Relaxed structures from a DFT study of the gas-phase ligand exchange TaCl5 + Al(C2H5)3 → Ta(C2H5)Cl4 + Al(C2H5)2Cl

They can include metastable forms and fragments. Learned potentials proposed many of the starting structures.

A free molecule (2 C, 4 Cl, 5 H and 1 Ta atoms, singlet), relaxed in ωB97X-D3(BJ):
12
pbc="F F F"
Ta 1.069 0.203 0.925
C 0.075 -0.164 -0.928
H 0.34 0.621 -1.651
H 0.4 -1.135 -1.332
C -1.432 -0.162 -0.629
H -1.768 0.807 -0.226
H -2.009 -0.349 -1.55
H -1.708 -0.947 0.093
Cl 0.867 2.454 0.418
Cl 1.021 -2.091 1.239
Cl 3.336 0.26 0.829
Cl -0.191 0.502 2.814

The products' complex (1 Al, 6 C, 5 Cl, 15 H and 1 Ta atoms, singlet), relaxed in ωB97X-D3(BJ):
28
pbc="F F F"
Ta 0.899 2.499 0.335
Cl 3.107 2.901 0.63
Cl -1.479 1.701 -0.08
Cl 0.273 2.653 2.571
Cl 0.218 4.537 -0.398
Cl 1.155 0.041 1.043
Al -0.944 -0.497 0.331
C -1.989 -1.109 1.852
H -1.65 -2.133 2.099
H -3.033 -1.232 1.507
C -1.948 -0.224 3.106
H -0.921 -0.119 3.492
H -2.308 0.796 2.893
H -2.568 -0.627 3.924
C 1.311 1.606 -1.588
H 1.648 2.585 -2.002
H 0.371 1.378 -2.114
C 2.368 0.545 -1.872
H 2.582 0.482 -2.952
H 2.029 -0.447 -1.544
H 3.313 0.763 -1.352
C -0.799 -1.453 -1.36
H -1.823 -1.661 -1.722
H -0.331 -0.831 -2.141
C -0.027 -2.774 -1.2
H -0.498 -3.433 -0.451
H 1.01 -2.601 -0.863
H 0.032 -3.348 -2.14

An intermediate (1 Al, 6 C, 5 Cl, 15 H and 1 Ta atoms, singlet), relaxed in ωB97X-D3(BJ):
28
pbc="F F F"
Ta -2.148 -1.232 -0.932
Cl -3.685 -0.68 -2.53
Cl -0.819 -2.589 -2.242
Cl -0.908 0.711 -1.938
Cl -2.936 0.179 0.713
Cl -3.378 -3.002 -0.142
Al 0.33 0.453 -0.058
C -0.313 -1.496 0.561
H -1.04 -2.337 0.604
H 0.569 -1.988 0.126
C -0.06 -1.157 2.045
H 0.169 -2.076 2.607
H -0.933 -0.673 2.503
H 0.804 -0.486 2.187
C -0.084 1.959 1.124
H 0.875 2.23 1.606
H -0.757 1.677 1.949
C -0.652 3.184 0.391
H -1.643 2.967 -0.04
H -0.768 4.055 1.057
H -0.005 3.501 -0.445
C 2.176 0.134 -0.616
H 2.567 1.126 -0.912
H 2.771 -0.143 0.276
C 2.422 -0.874 -1.746
H 3.484 -0.933 -2.036
H 2.113 -1.894 -1.463
H 1.848 -0.616 -2.651

The reactants' complex (1 Al, 6 C, 5 Cl, 15 H and 1 Ta atoms, singlet), relaxed in ωB97X-D3(BJ):
28
pbc="F F F"
Ta 0.809 -1.508 2.229
Cl 0.079 -3.628 1.836
Cl 2.825 -1.907 1.156
Cl 1.131 0.84 1.759
Cl -1.177 -0.929 3.281
Cl 1.83 -1.679 4.232
Al -0.021 0.923 -0.484
C 1.434 1.394 -1.705
H 1.002 1.449 -2.724
H 1.764 2.427 -1.488
C 2.639 0.443 -1.702
H 3.408 0.725 -2.441
H 2.343 -0.595 -1.929
H 3.131 0.421 -0.716
C -1.539 2.115 -0.16
H -2.044 2.283 -1.131
H -1.16 3.111 0.134
C -2.554 1.611 0.876
H -2.092 1.496 1.87
H -3.416 2.289 0.998
H -2.961 0.622 0.602
C -0.326 -1.023 -0.135
H 0.711 -1.413 -0.035
H -0.892 -0.997 0.824
C -1.081 -1.944 -1.093
H -1.156 -2.981 -0.727
H -2.105 -1.572 -1.255
H -0.582 -1.97 -2.074
